Relaxed crystal structures

PbAl2I2Br6 (C2/m), relaxed in rev-vdW-DF2:
{"group": "C2/m", "cell": {"a": 13.639, "b": 8.875, "c": 6.647, "beta": 96.89}, "sites": [["Pb", "2a", 0, 0, 0], ["Al", "4i", 0.1962, 0, 0.6336], ["I", "4i", 0.3745, 0, 0.7826], ["Br", "4i", 0.1938, 0, 0.2793], ["Br", "8j", 0.1067, 0.2091, 0.731]]}

PbBrCl (Pnma), relaxed in rev-vdW-DF2:
{"group": "Pnma", "cell": {"a": 7.787, "b": 4.585, "c": 9.229}, "sites": [["Pb", "4c", 0.2479, 0.25, 0.1049], ["Cl", "4c", 0.8584, 0.25, 0.0694], ["Br", "4c", 0.4725, 0.25, 0.8316]]}

PbBr2 (Pnma), relaxed in rev-vdW-DF2:
{"group": "Pnma", "cell": {"a": 8.02, "b": 4.742, "c": 9.652}, "sites": [["Pb", "4c", 0.266, 0.25, 0.0896], ["Br", "4c", 0.8583, 0.25, 0.0813], ["Br", "4c", 0.4839, 0.25, 0.838]]}

PbSc2Br4Cl4 (C2/m), relaxed in rev-vdW-DF2:
{"group": "C2/m", "cell": {"a": 14.677, "b": 7.54, "c": 5.922, "beta": 94.48}, "sites": [["Pb", "2a", 0, 0, 0], ["Sc", "4e", 0.25, 0.25, 0], ["Cl", "4i", 0.1849, 0, 0.236], ["Cl", "4i", 0.1884, 0.5, 0.2238], ["Br", "8j", 0.101, 0.2595, 0.7297]]}

PbY2Br4Cl4 (C2/m), relaxed in rev-vdW-DF2:
{"group": "C2/m", "cell": {"a": 14.892, "b": 8.035, "c": 5.987, "beta": 91.68}, "sites": [["Pb", "2a", 0, 0, 0], ["Y", "4e", 0.25, 0.25, 0], ["Cl", "4i", 0.1782, 0, 0.2426], ["Cl", "4i", 0.1859, 0.5, 0.2369], ["Br", "8j", 0.0956, 0.259, 0.7342]]}

PbSc2Br4Cl4 (P2), relaxed in rev-vdW-DF2:
{"group": "P2", "cell": {"a": 6.422, "b": 7.887, "c": 6.506, "beta": 89.82}, "sites": [["Sc", "1a", 0, 0.135, 0], ["Sc", "1b", 0, 0.8765, 0.5], ["Pb", "1c", 0.5, 0.6152, 0], ["Cl", "2e", 0.2178, 0.9008, 0.177], ["Cl", "2e", 0.2175, 0.0977, 0.6848], ["Br", "2e", 0.2413, 0.3494, 0.182], ["Br", "2e", 0.2378, 0.6338, 0.6277]]}

PbSc2Br6Cl2 (P2), relaxed in rev-vdW-DF2:
{"group": "P2", "cell": {"a": 6.447, "b": 8.095, "c": 6.613, "beta": 90.99}, "sites": [["Sc", "1a", 0, 0.138, 0], ["Sc", "1b", 0, 0.8749, 0.5], ["Pb", "1c", 0.5, 0.5984, 0], ["Br", "2e", 0.2451, 0.8998, 0.1786], ["Cl", "2e", 0.2079, 0.095, 0.6895], ["Br", "2e", 0.2355, 0.3484, 0.1875], ["Br", "2e", 0.2366, 0.6385, 0.6321]]}

PbSc2Br8 (P2), relaxed in rev-vdW-DF2:
{"group": "P2", "cell": {"a": 6.5, "b": 7.982, "c": 6.778, "beta": 92.14}, "sites": [["Sc", "1a", 0, 0.138, 0], ["Sc", "1b", 0, 0.8629, 0.5], ["Pb", "1c", 0.5, 0.6007, 0], ["Br", "2e", 0.2319, 0.8913, 0.183], ["Br", "2e", 0.2295, 0.1018, 0.6879], ["Br", "2e", 0.2382, 0.3502, 0.1837], ["Br", "2e", 0.2398, 0.6261, 0.631]]}

PbGe2Br3Cl3 (P31m), relaxed in rev-vdW-DF2:
{"group": "P31m", "cell": {"a": 7.104, "c": 5.937}, "sites": [["Pb", "1a", 0, 0, 0], ["Ge", "2b", "1/3", "2/3", -0.0939], ["Cl", "3c", 0.3946, 0, 0.1666], ["Br", "3c", 0.6903, 0, 0.6569]]}

PbGe2Br3Cl3 (P3), relaxed in rev-vdW-DF2:
{"group": "P3", "cell": {"a": 7.419, "c": 5.435}, "sites": [["Pb", "1a", 0, 0, 0], ["Ge", "1b", "1/3", "2/3", 0.8839], ["Ge", "1c", "2/3", "1/3", 0.904], ["Cl", "3d", 0.3511, 0.9381, 0.1537], ["Br", "3d", 0.7355, 0.0735, 0.6389]]}

PbGeBr2Cl2 (P1), relaxed in rev-vdW-DF2:
{"group": "P1", "cell": {"a": 7.26, "b": 4.179, "c": 6.14, "alpha": 90, "beta": 87.49, "gamma": 90.07}, "sites": [["Pb", "1a", 0, 0, 0], ["Ge", "1a", 0.5036, 0.5182, 0.0038], ["Br", "1a", 0.3456, 0.9798, 0.2689], ["Br", "1a", 0.66, 0.9809, 0.7345], ["Cl", "1a", 0.7816, 0.5003, 0.242], ["Cl", "1a", 0.1699, 0.5002, 0.7488]]}

PbGe2Br3Cl3 (P1), relaxed in optB86b-vdW:
{"group": "P1", "cell": {"a": 7.357, "b": 7.286, "c": 5.657, "alpha": 88.08, "beta": 90.8, "gamma": 119.23}, "sites": [["Pb", "1a", 0, 0, 0], ["Ge", "1a", 0.34, 0.6825, -0.0819], ["Ge", "1a", 0.6635, 0.3332, 0.9184], ["Cl", "1a", 0.3571, 0.9524, 0.1796], ["Br", "1a", 0.0455, 0.4087, 0.1976], ["Cl", "1a", 0.5894, 0.6522, 0.1734], ["Cl", "1a", 0.7227, 0.0816, 0.6925], ["Br", "1a", 0.9252, 0.6699, 0.6558], ["Br", "1a", 0.3324, 0.2786, 0.6606]]}

PbGe2Br3Cl3 (P3), relaxed in optB86b-vdW:
{"group": "P3", "cell": {"a": 7.411, "c": 5.36}, "sites": [["Pb", "1a", 0, 0, 0], ["Ge", "1b", "1/3", "2/3", 0.8682], ["Ge", "1c", "2/3", "1/3", 0.8979], ["Cl", "3d", 0.3527, 0.9374, 0.1442], ["Br", "3d", 0.7378, 0.0741, 0.63]]}

PbGeBr2Cl2 (P1), relaxed in rev-vdW-DF2:
{"group": "P1", "cell": {"a": 7.854, "b": 4.236, "c": 5.839, "alpha": 89.99, "beta": 66.64, "gamma": 89.88}, "sites": [["Pb", "1a", 0, 0, 0], ["Ge", "1a", 0.5499, 0.5263, -0.115], ["Br", "1a", 0.3356, 0.9982, 0.1638], ["Br", "1a", 0.8211, 0.9931, 0.6214], ["Cl", "1a", 0.6897, 0.5038, 0.1889], ["Cl", "1a", 0.2103, 0.4998, 0.7149]]}

PbGe2Br3Cl3 (P1), relaxed in optB86b-vdW:
{"group": "P1", "cell": {"a": 7.33, "b": 7.305, "c": 6.159, "alpha": 101.18, "beta": 101.85, "gamma": 119.44}, "sites": [["Pb", "1a", 0, 0, 0], ["Ge", "1a", 0.3131, 0.6508, 0.9269], ["Ge", "1a", 0.6429, 0.308, 0.9222], ["Cl", "1a", 0.416, 0.0143, 0.1718], ["Br", "1a", 0.1192, 0.4823, 0.2192], ["Cl", "1a", 0.6565, 0.7153, 0.1768], ["Cl", "1a", 0.6249, 0.9763, 0.7058], ["Br", "1a", 0.8211, 0.5419, 0.6593], ["Br", "1a", 0.2207, 0.1618, 0.6505]]}

PbGeBr2Cl2 (P21), relaxed in rev-vdW-DF2:
{"group": "P2_1", "cell": {"a": 7.654, "b": 4.697, "c": 9.22, "beta": 93.56}, "sites": [["Pb", "2a", 0.2578, 0.25, 0.086], ["Ge", "2a", 0.7699, 0.4126, 0.4203], ["Cl", "2a", 0.864, 0.2477, 0.0729], ["Cl", "2a", 0.3477, 0.2531, 0.4295], ["Br", "2a", 0.4691, 0.234, 0.8234], ["Br", "2a", 0.9828, 0.2644, 0.6577]]}

PbGeBr2Cl2 (P21/m), relaxed in rev-vdW-DF2:
{"group": "P2_1/m", "cell": {"a": 8.78, "b": 4.113, "c": 9.682, "beta": 100.22}, "sites": [["Pb", "2e", 0.0873, 0.25, 0.2056], ["Ge", "2e", 0.3966, 0.25, 0.6574], ["Br", "2e", 0.5058, 0.25, 0.1689], ["Br", "2e", 0.6983, 0.25, 0.5713], ["Cl", "2e", 0.1126, 0.25, 0.6984], ["Cl", "2e", 0.8317, 0.25, 0.9773]]}
